Relaxed point defects in B14As3P11 (R3m)

Each is one defect in a periodic cell, named by the atoms that it adds and removes. Nearby atoms may have rearranged, and its site needn't be the most stable one. Unless it was free, the lattice is the bulk crystal's, which may come from another functional.

One interstitial H atom (As48B224HP176, charge +1), loosely relaxed in r2SCAN+rVV10:
449
Lattice="-12.9494 0 0 -6.4747 -11.2145 0 -6.4747 3.7382 37.1371" pbc="T T T"
As -17.814 -8.42 2.076
As -14.577 -8.417 2.077
As -11.338 -8.415 2.079
As -8.102 -8.418 2.078
As -16.195 -5.617 2.075
As -12.955 -5.614 2.078
As -9.721 -5.613 2.076
As -6.483 -5.627 2.065
As -14.573 -2.81 2.08
As -11.338 -2.809 2.077
As -8.111 -2.802 2.064
As -4.856 -2.805 2.068
As -12.959 -0.006 2.078
As -9.724 -0.004 2.077
As -6.487 -0.004 2.078
As -3.245 -0.007 2.084
B -16.194 -9.35 2.811
B -9.72 -9.35 2.812
B -6.483 -9.351 2.812
B -12.957 -9.348 2.812
B -4.862 -6.55 2.809
B -14.574 -6.547 2.811
B -11.337 -6.547 2.813
B -8.103 -6.548 2.808
B -12.954 -3.745 2.811
B -9.719 -3.744 2.808
B -6.482 -3.745 2.752
B -3.244 -3.747 2.807
B -11.34 -0.94 2.812
B -8.104 -0.937 2.809
B -4.869 -0.941 2.813
B -1.627 -0.941 2.813
As -6.548 -3.782 4.8
As -19.432 -9.354 4.884
As -16.196 -9.35 4.883
As -9.721 -9.35 4.884
As -12.956 -9.343 4.884
As -17.811 -6.555 4.88
As -14.569 -6.551 4.884
As -8.108 -6.557 4.881
As -11.335 -6.546 4.885
As -16.173 -3.77 4.882
As -12.951 -3.747 4.882
As -9.726 -3.745 4.881
As -14.577 -0.942 4.885
As -11.343 -0.939 4.884
As -8.111 -0.931 4.881
As -4.882 -0.914 4.891
B -17.816 -8.42 5.62
B -14.578 -8.418 5.619
B -11.336 -8.415 5.62
B -8.099 -8.422 5.621
B -16.193 -5.627 5.621
B -12.954 -5.614 5.62
B -9.717 -5.612 5.619
B -6.483 -5.621 5.608
B -14.569 -2.81 5.62
B -11.338 -2.805 5.621
B -8.102 -2.802 5.61
B -4.828 -2.797 5.561
B -12.96 -0.006 5.621
B -9.728 -0.003 5.62
B -6.498 0.004 5.623
B -3.244 -0.007 5.622
H -5.596 -3.332 6.372
As -17.808 -8.414 7.689
As -14.57 -8.41 7.688
As -11.331 -8.408 7.689
As -8.088 -8.404 7.69
As -16.187 -5.622 7.688
As -12.947 -5.608 7.689
As -9.712 -5.606 7.688
As -6.47 -5.604 7.69
As -14.55 -2.803 7.688
As -11.323 -2.803 7.69
As -8.085 -2.8 7.688
As -12.95 0 7.689
As -9.717 0.002 7.69
As -6.491 0.012 7.69
As -3.227 0.016 7.69
As -4.815 -2.777 7.864
B -19.424 -9.346 8.436
B -16.186 -9.343 8.435
B -12.95 -9.337 8.437
B -9.707 -9.332 8.436
B -17.806 -6.545 8.436
B -14.563 -6.542 8.436
B -11.329 -6.54 8.435
B -8.091 -6.534 8.435
B -16.141 -3.763 8.449
B -12.936 -3.739 8.436
B -9.703 -3.738 8.434
B -14.567 -0.934 8.437
B -11.331 -0.934 8.435
B -8.098 -0.932 8.436
B -4.857 -0.876 8.447
B -6.478 -3.739 8.469
P -19.422 -9.344 10.399
P -16.185 -9.343 10.398
P -12.948 -9.34 10.4
P -9.709 -9.34 10.399
P -17.803 -6.541 10.401
P -14.564 -6.541 10.399
P -11.327 -6.539 10.399
P -8.091 -6.539 10.4
P -16.174 -3.742 10.416
P -12.943 -3.736 10.399
P -9.709 -3.736 10.4
P -6.48 -3.741 10.427
P -14.565 -0.932 10.401
P -11.329 -0.932 10.399
P -8.093 -0.932 10.401
P -4.853 -0.921 10.416
B -17.804 -8.411 11.052
B -14.567 -8.409 11.052
B -11.329 -8.408 11.052
B -8.091 -8.409 11.051
B -16.183 -5.612 11.055
B -12.946 -5.606 11.052
B -9.71 -5.605 11.052
B -6.473 -5.612 11.06
B -14.56 -2.8 11.056
B -11.328 -2.801 11.051
B -8.097 -2.799 11.059
B -4.853 -2.802 11.058
B -12.947 0.002 11.052
B -9.712 0.002 11.052
B -6.478 0.006 11.055
B -3.231 0.006 11.055
P -17.802 -8.409 13.012
P -14.565 -8.408 13.01
P -11.327 -8.407 13.01
P -8.089 -8.408 13.011
P -16.182 -5.607 13.014
P -12.945 -5.605 13.01
P -9.708 -5.604 13.012
P -6.471 -5.607 13.017
P -14.562 -2.8 13.015
P -11.326 -2.801 13.011
P -8.092 -2.799 13.016
P -4.851 -2.8 13.018
P -12.946 0.003 13.011
P -9.709 0.003 13.011
P -6.473 0.005 13.014
P -3.232 0.004 13.014
B -19.421 -7.476 13.658
B -16.184 -7.476 13.657
B -12.947 -7.474 13.655
B -9.709 -7.474 13.655
B -17.802 -4.672 13.658
B -14.565 -4.671 13.656
B -11.328 -4.67 13.655
B -8.091 -4.671 13.657
B -16.182 -1.866 13.658
B -12.945 -1.866 13.657
B -9.711 -1.866 13.658
B -6.473 -1.866 13.657
B -14.564 0.937 13.656
B -11.329 0.936 13.656
B -8.092 0.938 13.657
B -4.853 0.937 13.655
P -19.421 -7.475 15.62
P -16.183 -7.475 15.619
P -12.946 -7.474 15.617
P -9.709 -7.474 15.617
P -17.802 -4.671 15.62
P -14.564 -4.671 15.618
P -11.328 -4.67 15.617
P -8.09 -4.67 15.619
P -16.182 -1.866 15.62
P -12.945 -1.867 15.619
P -9.709 -1.866 15.619
P -6.472 -1.866 15.62
P -14.564 0.937 15.618
P -11.327 0.937 15.619
P -8.091 0.937 15.619
P -4.853 0.937 15.618
B -19.421 -9.344 16.263
B -16.185 -9.344 16.264
B -12.947 -9.344 16.262
B -9.71 -9.344 16.262
B -17.803 -6.541 16.264
B -14.566 -6.541 16.263
B -11.329 -6.54 16.261
B -8.091 -6.54 16.262
B -16.184 -3.737 16.263
B -12.947 -3.737 16.263
B -9.71 -3.737 16.263
B -6.472 -3.736 16.263
B -14.565 -0.933 16.264
B -11.328 -0.933 16.264
B -8.092 -0.932 16.264
B -4.854 -0.933 16.263
P -19.422 -9.344 18.225
P -16.185 -9.344 18.226
P -12.947 -9.344 18.225
P -9.71 -9.344 18.224
P -17.803 -6.541 18.226
P -14.565 -6.54 18.225
P -11.328 -6.54 18.224
P -8.091 -6.54 18.225
P -16.184 -3.737 18.225
P -12.947 -3.736 18.225
P -9.71 -3.736 18.225
P -6.473 -3.736 18.225
P -14.565 -0.933 18.226
P -11.328 -0.933 18.226
P -8.091 -0.933 18.226
P -4.854 -0.933 18.225
B -21.041 -8.41 18.87
B -17.804 -8.41 18.871
B -14.566 -8.41 18.871
B -11.329 -8.41 18.869
B -19.423 -5.607 18.87
B -16.185 -5.607 18.87
B -12.948 -5.607 18.87
B -9.711 -5.607 18.869
B -17.804 -2.803 18.87
B -14.567 -2.803 18.87
B -11.329 -2.803 18.87
B -8.092 -2.803 18.871
B -16.186 0.001 18.87
B -12.948 0.001 18.871
B -9.711 0.001 18.872
B -6.473 0.001 18.87
P -21.041 -8.41 20.832
P -17.804 -8.41 20.833
P -14.567 -8.41 20.833
P -11.33 -8.41 20.831
P -19.423 -5.606 20.832
P -16.185 -5.606 20.832
P -12.948 -5.606 20.832
P -9.71 -5.606 20.832
P -17.804 -2.802 20.832
P -14.567 -2.802 20.832
P -11.329 -2.802 20.833
P -8.092 -2.802 20.833
P -16.186 0.001 20.832
P -12.948 0.001 20.833
P -9.711 0.001 20.834
P -6.473 0.001 20.833
B -19.424 -7.476 21.478
B -16.186 -7.476 21.479
B -12.949 -7.476 21.478
B -9.712 -7.476 21.478
B -17.805 -4.672 21.478
B -14.568 -4.672 21.478
B -11.33 -4.673 21.478
B -8.093 -4.672 21.478
B -16.187 -1.869 21.478
B -12.949 -1.869 21.479
B -9.712 -1.869 21.479
B -6.474 -1.869 21.479
B -14.568 0.935 21.478
B -11.331 0.935 21.479
B -8.093 0.935 21.479
B -4.856 0.935 21.478
P -22.661 -7.476 23.44
P -19.424 -7.476 23.441
P -16.186 -7.476 23.441
P -12.949 -7.476 23.44
P -21.042 -4.672 23.44
P -17.805 -4.672 23.441
P -14.568 -4.672 23.44
P -11.331 -4.672 23.44
P -19.424 -1.869 23.441
P -16.186 -1.869 23.44
P -12.949 -1.869 23.441
P -9.712 -1.869 23.441
P -17.805 0.935 23.44
P -14.568 0.935 23.44
P -11.33 0.935 23.442
P -8.093 0.935 23.441
B -21.044 -6.542 24.087
B -17.806 -6.542 24.087
B -14.569 -6.542 24.087
B -11.332 -6.542 24.087
B -19.425 -3.739 24.087
B -16.187 -3.739 24.087
B -12.95 -3.739 24.087
B -9.713 -3.739 24.087
B -17.806 -0.935 24.087
B -14.569 -0.935 24.087
B -11.332 -0.935 24.088
B -8.094 -0.935 24.088
B -16.188 1.869 24.087
B -12.951 1.869 24.087
B -9.713 1.869 24.088
B -6.475 1.869 24.088
P -21.044 -6.542 26.049
P -17.807 -6.542 26.049
P -14.569 -6.542 26.05
P -11.332 -6.542 26.049
P -19.425 -3.738 26.049
P -16.188 -3.739 26.049
P -12.951 -3.739 26.049
P -9.713 -3.739 26.049
P -17.807 -0.935 26.049
P -14.57 -0.935 26.049
P -11.332 -0.935 26.05
P -8.095 -0.935 26.05
P -16.188 1.869 26.049
P -12.951 1.869 26.05
P -9.713 1.869 26.05
P -6.476 1.869 26.05
B -21.046 -8.412 26.696
B -17.808 -8.412 26.697
B -14.571 -8.412 26.697
B -11.333 -8.412 26.696
B -19.427 -5.609 26.696
B -16.189 -5.609 26.696
B -12.952 -5.609 26.697
B -9.715 -5.609 26.696
B -17.808 -2.805 26.696
B -14.571 -2.805 26.696
B -11.333 -2.805 26.696
B -8.096 -2.805 26.696
B -16.189 -0.001 26.697
B -12.952 -0.001 26.696
B -9.715 -0.001 26.697
B -6.477 -0.001 26.696
P -22.664 -5.609 28.657
P -19.427 -5.609 28.658
P -16.19 -5.609 28.658
P -12.953 -5.609 28.658
P -21.045 -2.805 28.657
P -17.808 -2.805 28.658
P -14.571 -2.805 28.658
P -11.334 -2.805 28.658
P -19.427 -0.001 28.658
P -16.19 -0.001 28.658
P -12.953 -0.002 28.658
P -9.715 -0.001 28.659
P -17.808 2.802 28.658
P -14.571 2.803 28.658
P -11.333 2.802 28.658
P -8.096 2.802 28.659
B -22.666 -7.478 29.305
B -19.428 -7.479 29.305
B -16.191 -7.478 29.305
B -12.953 -7.479 29.306
B -21.047 -4.675 29.304
B -17.81 -4.675 29.304
B -14.572 -4.675 29.305
B -11.335 -4.675 29.304
B -19.428 -1.871 29.304
B -16.191 -1.872 29.305
B -12.954 -1.872 29.305
B -9.716 -1.872 29.305
B -17.81 0.932 29.305
B -14.573 0.932 29.304
B -11.335 0.932 29.305
B -8.097 0.932 29.305
P -22.666 -7.479 31.266
P -19.428 -7.479 31.266
P -16.191 -7.479 31.267
P -12.954 -7.479 31.267
P -21.047 -4.675 31.265
P -17.81 -4.675 31.266
P -14.573 -4.676 31.267
P -11.335 -4.675 31.266
P -19.428 -1.872 31.266
P -16.191 -1.872 31.267
P -12.954 -1.872 31.267
P -9.716 -1.872 31.267
P -17.81 0.932 31.267
P -14.573 0.932 31.266
P -11.335 0.932 31.266
P -8.098 0.932 31.267
B -21.048 -6.545 31.912
B -17.811 -6.545 31.913
B -14.574 -6.545 31.914
B -11.336 -6.545 31.913
B -19.429 -3.742 31.913
B -16.193 -3.742 31.913
B -12.955 -3.742 31.913
B -9.717 -3.742 31.912
B -17.811 -0.938 31.913
B -14.573 -0.938 31.913
B -11.336 -0.938 31.912
B -8.099 -0.938 31.912
B -16.193 1.866 31.913
B -12.955 1.866 31.912
B -9.717 1.866 31.912
B -6.48 1.866 31.914
P -24.286 -6.546 33.875
P -21.048 -6.545 33.874
P -17.811 -6.545 33.874
P -14.574 -6.546 33.876
P -22.667 -3.742 33.874
P -19.43 -3.742 33.874
P -16.193 -3.743 33.875
P -12.955 -3.742 33.874
P -21.048 -0.939 33.874
P -17.812 -0.939 33.875
P -14.574 -0.939 33.875
P -11.336 -0.939 33.874
P -19.43 1.865 33.876
P -16.193 1.866 33.874
P -12.955 1.866 33.874
P -9.718 1.865 33.874
B -22.668 -5.612 34.52
B -19.431 -5.612 34.521
B -16.194 -5.613 34.522
B -12.956 -5.612 34.521
B -21.05 -2.809 34.521
B -17.813 -2.809 34.521
B -14.576 -2.809 34.52
B -11.337 -2.809 34.519
B -19.431 -0.005 34.521
B -16.195 -0.005 34.519
B -12.956 -0.005 34.519
B -9.718 -0.005 34.519
B -17.813 2.799 34.521
B -14.575 2.8 34.519
B -11.338 2.799 34.519
B -8.101 2.798 34.522
P -22.669 -5.612 36.483
P -19.431 -5.612 36.484
P -16.195 -5.614 36.485
P -12.957 -5.613 36.484
P -21.049 -2.809 36.484
P -17.812 -2.809 36.485
P -14.577 -2.81 36.482
P -11.337 -2.81 36.48
P -19.431 -0.005 36.484
P -16.196 -0.005 36.481
P -12.957 -0.005 36.481
P -9.718 -0.006 36.48
P -17.814 2.799 36.484
P -14.576 2.801 36.48
P -11.338 2.8 36.481
P -8.102 2.798 36.486
B -21.051 -4.679 37.117
B -17.813 -4.679 37.119
B -14.577 -4.68 37.118
B -11.339 -4.68 37.116
B -19.432 -1.875 37.118
B -16.195 -1.875 37.117
B -12.957 -1.878 37.109
B -9.72 -1.875 37.116
B -17.814 0.928 37.117
B -14.578 0.931 37.108
B -11.337 0.93 37.111
B -8.102 0.927 37.119
B -16.196 3.732 37.117
B -12.958 3.732 37.117
B -9.723 3.731 37.121
B -6.484 3.732 37.118

One interstitial H atom (As48B224HP176, atomic moments summing to 0.6 μB), loosely relaxed in r2SCAN+rVV10:
449
Lattice="-12.9494 0 0 -6.4747 -11.2145 0 -6.4747 3.7382 37.1371" pbc="T T T"
As -17.804 -8.408 2.071
As -14.571 -8.411 2.08
As -11.335 -8.412 2.079
As -8.1 -8.406 2.076
As -16.194 -5.608 2.079
As -12.954 -5.609 2.08
As -9.722 -5.602 2.08
As -6.481 -5.605 2.077
As -14.575 -2.812 2.07
As -11.34 -2.799 2.085
As -8.103 -2.802 2.081
As -4.865 -2.805 2.077
As -12.96 0.001 2.075
As -9.723 0 2.085
As -6.487 0.001 2.078
As -3.251 -0.002 2.074
B -16.189 -9.345 2.813
B -12.952 -9.345 2.812
B -9.714 -9.347 2.806
B -6.472 -9.338 2.791
B -14.574 -6.541 2.811
B -11.335 -6.543 2.811
B -8.101 -6.534 2.807
B -4.862 -6.54 2.81
B -12.955 -3.74 2.811
B -9.721 -3.733 2.815
B -6.482 -3.737 2.811
B -3.245 -3.739 2.809
B -11.345 -0.93 2.822
B -8.105 -0.934 2.815
B -4.871 -0.936 2.806
B -1.629 -0.945 2.789
As -19.412 -9.288 4.85
As -14.62 -0.973 4.846
As -9.702 -9.352 4.876
As -16.182 -9.341 4.887
As -12.947 -9.343 4.885
As -17.808 -6.533 4.883
As -14.573 -6.54 4.885
As -11.333 -6.546 4.884
As -8.11 -6.514 4.877
As -16.196 -3.743 4.883
As -12.953 -3.745 4.885
As -9.729 -3.719 4.887
As -6.483 -3.736 4.883
As -11.377 -0.911 4.897
As -8.125 -0.932 4.887
As -4.896 -0.938 4.876
B -17.792 -8.399 5.615
B -14.564 -8.409 5.618
B -11.321 -8.418 5.614
B -8.092 -8.378 5.596
B -16.191 -5.607 5.617
B -12.951 -5.613 5.617
B -9.728 -5.591 5.617
B -6.482 -5.604 5.614
B -14.573 -2.819 5.615
B -11.352 -2.783 5.625
B -8.103 -2.8 5.618
B -4.865 -2.805 5.614
B -9.748 0.008 5.627
B -6.503 0.004 5.617
B -3.274 -0.019 5.594
B -13.152 0.118 5.726
H -7.699 -10.529 6.299
As -17.797 -8.413 7.687
As -14.558 -8.414 7.688
As -11.32 -8.417 7.683
As -8.074 -8.422 7.674
As -16.18 -5.609 7.686
As -12.94 -5.612 7.687
As -9.703 -5.615 7.685
As -6.468 -5.609 7.685
As -14.561 -2.809 7.686
As -11.32 -2.813 7.696
As -8.088 -2.806 7.687
As -4.85 -2.806 7.684
As -9.694 -0.002 7.697
As -6.46 -0.003 7.686
As -3.213 -0.009 7.67
As -12.888 -0.031 7.775
B -19.405 -9.353 8.447
B -9.698 -9.352 8.418
B -16.177 -9.346 8.434
B -12.939 -9.348 8.43
B -8.08 -6.551 8.429
B -17.797 -6.543 8.43
B -14.56 -6.544 8.43
B -11.321 -6.547 8.429
B -16.18 -3.741 8.43
B -12.941 -3.743 8.433
B -9.701 -3.749 8.433
B -6.468 -3.74 8.43
B -14.546 -0.946 8.445
B -8.073 -0.937 8.433
B -4.837 -0.938 8.428
B -11.275 -0.962 8.474
P -9.699 -9.35 10.386
P -19.411 -9.344 10.405
P -16.177 -9.347 10.398
P -12.938 -9.348 10.393
P -17.795 -6.544 10.394
P -14.558 -6.544 10.394
P -11.32 -6.546 10.393
P -8.083 -6.546 10.393
P -16.177 -3.741 10.394
P -12.939 -3.741 10.397
P -9.701 -3.743 10.398
P -6.465 -3.741 10.393
P -14.559 -0.942 10.405
P -11.307 -0.945 10.422
P -8.08 -0.937 10.397
P -4.844 -0.937 10.392
B -14.557 -8.414 11.048
B -11.318 -8.416 11.045
B -8.085 -8.414 11.049
B -16.178 -5.61 11.047
B -12.939 -5.612 11.048
B -9.702 -5.613 11.048
B -6.466 -5.611 11.047
B -8.083 -2.807 11.049
B -4.847 -2.807 11.047
B -6.463 -0.003 11.048
B -3.228 -0.003 11.049
B -17.794 -8.412 11.053
B -14.559 -2.81 11.053
B -11.319 -2.813 11.059
B -12.937 -0.005 11.054
B -9.696 -0.002 11.059
P -17.794 -8.412 13.01
P -14.557 -8.413 13.007
P -11.32 -8.414 13.005
P -8.084 -8.414 13.007
P -16.177 -5.609 13.007
P -12.939 -5.61 13.007
P -9.702 -5.611 13.007
P -6.465 -5.61 13.006
P -14.559 -2.808 13.01
P -11.32 -2.81 13.014
P -8.084 -2.806 13.008
P -4.846 -2.806 13.006
P -12.939 -0.003 13.012
P -9.698 -0.001 13.014
P -6.464 -0.002 13.008
P -3.228 -0.001 13.007
B -19.416 -7.479 13.653
B -16.177 -7.479 13.654
B -12.94 -7.48 13.652
B -9.703 -7.48 13.653
B -17.797 -4.676 13.652
B -14.56 -4.677 13.654
B -11.322 -4.679 13.656
B -8.085 -4.676 13.653
B -16.179 -1.872 13.653
B -12.941 -1.874 13.655
B -9.703 -1.873 13.656
B -6.466 -1.872 13.653
B -14.559 0.931 13.654
B -11.32 0.932 13.655
B -8.082 0.932 13.656
B -4.847 0.932 13.653
P -19.416 -7.478 15.615
P -16.178 -7.478 15.615
P -12.941 -7.479 15.615
P -9.704 -7.479 15.615
P -17.798 -4.674 15.614
P -14.56 -4.675 15.616
P -11.322 -4.676 15.617
P -8.085 -4.675 15.615
P -16.179 -1.871 15.615
P -12.941 -1.872 15.616
P -9.703 -1.871 15.617
P -6.467 -1.871 15.615
P -14.56 0.933 15.616
P -11.322 0.933 15.616
P -8.084 0.933 15.617
P -4.848 0.933 15.616
B -19.417 -9.348 16.261
B -16.179 -9.348 16.262
B -12.942 -9.348 16.262
B -9.705 -9.348 16.261
B -17.798 -6.544 16.261
B -14.561 -6.545 16.261
B -11.324 -6.545 16.262
B -8.087 -6.544 16.261
B -16.18 -3.741 16.261
B -12.943 -3.741 16.262
B -9.705 -3.741 16.262
B -6.468 -3.741 16.261
B -14.561 -0.937 16.261
B -11.324 -0.937 16.262
B -8.086 -0.937 16.262
B -4.849 -0.937 16.261
P -19.418 -9.346 18.223
P -16.181 -9.346 18.224
P -12.943 -9.346 18.224
P -9.707 -9.346 18.223
P -17.8 -6.543 18.223
P -14.562 -6.543 18.223
P -11.325 -6.544 18.223
P -8.087 -6.543 18.223
P -16.181 -3.739 18.223
P -12.944 -3.739 18.224
P -9.706 -3.739 18.224
P -6.469 -3.739 18.223
P -14.562 -0.936 18.223
P -11.324 -0.936 18.224
P -8.087 -0.936 18.224
P -4.85 -0.936 18.224
B -21.038 -8.413 18.869
B -17.801 -8.412 18.869
B -14.563 -8.413 18.87
B -11.326 -8.413 18.87
B -19.419 -5.609 18.869
B -16.182 -5.609 18.869
B -12.945 -5.609 18.87
B -9.708 -5.609 18.87
B -17.801 -2.806 18.87
B -14.564 -2.806 18.869
B -11.326 -2.806 18.87
B -8.089 -2.805 18.871
B -16.182 -0.002 18.869
B -12.945 -0.002 18.869
B -9.707 -0.002 18.87
B -6.47 -0.002 18.87
P -21.039 -8.411 20.831
P -17.801 -8.411 20.831
P -14.564 -8.411 20.831
P -11.327 -8.411 20.832
P -19.42 -5.607 20.831
P -16.183 -5.608 20.831
P -12.946 -5.608 20.831
P -9.708 -5.608 20.831
P -17.802 -2.804 20.832
P -14.564 -2.804 20.831
P -11.327 -2.804 20.832
P -8.089 -2.804 20.832
P -16.183 0 20.831
P -12.945 0 20.831
P -9.708 0 20.832
P -6.471 -0.001 20.832
B -19.422 -7.477 21.478
B -16.184 -7.477 21.478
B -12.947 -7.477 21.479
B -9.709 -7.477 21.478
B -17.803 -4.674 21.479
B -14.565 -4.674 21.479
B -11.328 -4.674 21.479
B -8.091 -4.674 21.479
B -16.184 -1.87 21.479
B -12.947 -1.87 21.478
B -9.71 -1.87 21.479
B -6.472 -1.87 21.479
B -14.566 0.934 21.478
B -11.328 0.934 21.478
B -8.091 0.934 21.479
B -4.853 0.934 21.479
P -22.659 -7.476 23.44
P -19.422 -7.476 23.44
P -16.184 -7.476 23.44
P -12.947 -7.476 23.44
P -21.04 -4.673 23.441
P -17.803 -4.672 23.44
P -14.566 -4.673 23.44
P -11.328 -4.673 23.44
P -19.422 -1.869 23.441
P -16.185 -1.869 23.44
P -12.947 -1.869 23.44
P -9.71 -1.869 23.441
P -17.803 0.935 23.44
P -14.566 0.935 23.44
P -11.328 0.935 23.44
P -8.091 0.935 23.44
B -21.042 -6.542 24.088
B -17.804 -6.542 24.088
B -14.567 -6.542 24.088
B -11.33 -6.542 24.088
B -19.423 -3.739 24.088
B -16.186 -3.739 24.088
B -12.948 -3.739 24.088
B -9.711 -3.739 24.088
B -17.804 -0.935 24.088
B -14.567 -0.935 24.088
B -11.33 -0.935 24.088
B -8.092 -0.935 24.088
B -16.186 1.869 24.087
B -12.948 1.868 24.087
B -9.711 1.869 24.088
B -6.473 1.869 24.088
P -21.042 -6.541 26.05
P -17.805 -6.541 26.05
P -14.568 -6.541 26.05
P -11.33 -6.541 26.05
P -16.187 -3.738 26.05
P -12.949 -3.738 26.05
P -17.805 -0.934 26.05
P -14.568 -0.934 26.049
P -11.33 -0.934 26.05
P -16.187 1.87 26.049
P -12.949 1.87 26.049
P -9.712 1.869 26.049
P -6.474 1.87 26.05
P -19.424 -3.738 26.05
P -9.712 -3.738 26.05
P -8.093 -0.934 26.05
B -21.044 -8.411 26.697
B -17.806 -8.411 26.697
B -14.569 -8.411 26.698
B -11.331 -8.411 26.697
B -19.425 -5.608 26.698
B -16.187 -5.608 26.697
B -12.95 -5.608 26.698
B -9.713 -5.608 26.697
B -17.806 -2.804 26.698
B -14.569 -2.804 26.697
B -11.332 -2.804 26.698
B -8.094 -2.804 26.698
B -16.188 0 26.697
B -12.95 0 26.696
B -9.713 0 26.697
B -6.476 0 26.697
P -22.663 -5.606 28.659
P -19.426 -5.607 28.659
P -16.188 -5.607 28.659
P -12.951 -5.607 28.66
P -21.044 -2.803 28.659
P -17.807 -2.803 28.66
P -14.57 -2.803 28.659
P -11.332 -2.803 28.659
P -19.425 0.001 28.659
P -16.188 0.001 28.659
P -12.951 0.001 28.658
P -9.714 0.001 28.659
P -17.807 2.804 28.659
P -14.57 2.805 28.659
P -11.332 2.805 28.659
P -8.095 2.805 28.659
B -22.664 -7.476 29.306
B -19.427 -7.477 29.306
B -16.189 -7.476 29.306
B -12.952 -7.476 29.307
B -21.045 -4.673 29.307
B -17.808 -4.673 29.306
B -14.571 -4.673 29.307
B -11.333 -4.673 29.306
B -19.427 -1.869 29.307
B -16.189 -1.869 29.307
B -12.952 -1.869 29.306
B -9.715 -1.869 29.307
B -17.808 0.935 29.306
B -14.571 0.935 29.305
B -11.334 0.935 29.306
B -8.096 0.935 29.306
P -22.664 -7.476 31.268
P -19.427 -7.476 31.269
P -16.189 -7.476 31.269
P -12.952 -7.476 31.269
P -21.046 -4.672 31.269
P -17.808 -4.672 31.268
P -14.571 -4.672 31.269
P -11.334 -4.672 31.268
P -19.427 -1.869 31.269
P -16.189 -1.869 31.269
P -12.953 -1.868 31.268
P -9.715 -1.869 31.269
P -17.808 0.935 31.268
P -14.571 0.935 31.267
P -11.334 0.935 31.268
P -8.096 0.935 31.268
B -21.047 -6.542 31.915
B -17.809 -6.542 31.915
B -14.572 -6.542 31.915
B -11.334 -6.542 31.915
B -19.428 -3.738 31.915
B -16.191 -3.738 31.915
B -12.954 -3.738 31.915
B -9.716 -3.739 31.915
B -17.809 -0.935 31.915
B -14.572 -0.934 31.915
B -11.335 -0.935 31.914
B -8.097 -0.934 31.915
B -16.191 1.869 31.915
B -12.954 1.869 31.915
B -9.716 1.869 31.915
B -6.479 1.869 31.915
P -24.285 -6.541 33.877
P -21.047 -6.542 33.877
P -17.81 -6.542 33.877
P -14.572 -6.542 33.877
P -22.665 -3.738 33.877
P -19.428 -3.738 33.877
P -16.191 -3.737 33.877
P -12.954 -3.737 33.877
P -21.047 -0.935 33.877
P -17.809 -0.934 33.877
P -14.573 -0.934 33.877
P -11.335 -0.934 33.876
P -19.429 1.87 33.877
P -16.192 1.87 33.877
P -12.955 1.87 33.877
P -9.717 1.869 33.877
B -22.666 -5.608 34.522
B -19.429 -5.608 34.523
B -16.192 -5.608 34.522
B -12.955 -5.607 34.523
B -21.048 -2.804 34.523
B -17.811 -2.804 34.523
B -14.574 -2.803 34.523
B -11.336 -2.803 34.522
B -19.429 -0.001 34.522
B -16.193 0.001 34.524
B -12.955 0 34.522
B -9.718 -0.001 34.521
B -17.811 2.803 34.523
B -14.575 2.803 34.524
B -11.337 2.803 34.523
B -8.099 2.803 34.522
P -22.666 -5.607 36.485
P -19.429 -5.607 36.487
P -16.192 -5.607 36.485
P -12.955 -5.606 36.486
P -21.048 -2.804 36.487
P -17.811 -2.804 36.486
P -14.575 -2.802 36.487
P -11.336 -2.803 36.484
P -19.43 -0.001 36.485
P -16.194 0.002 36.488
P -12.956 0 36.486
P -9.718 -0.001 36.484
P -17.813 2.805 36.487
P -14.576 2.804 36.488
P -11.338 2.803 36.486
P -8.1 2.803 36.485
B -22.672 -7.476 37.122
B -19.434 -7.477 37.119
B -16.196 -7.477 37.117
B -12.958 -7.476 37.118
B -21.049 -4.674 37.12
B -17.811 -4.674 37.119
B -14.575 -4.672 37.118
B -11.334 -4.672 37.115
B -19.43 -1.87 37.12
B -16.195 -1.868 37.12
B -12.956 -1.869 37.118
B -9.719 -1.87 37.119
B -17.815 0.936 37.122
B -14.576 0.934 37.121
B -11.338 0.933 37.118
B -8.1 0.93 37.114
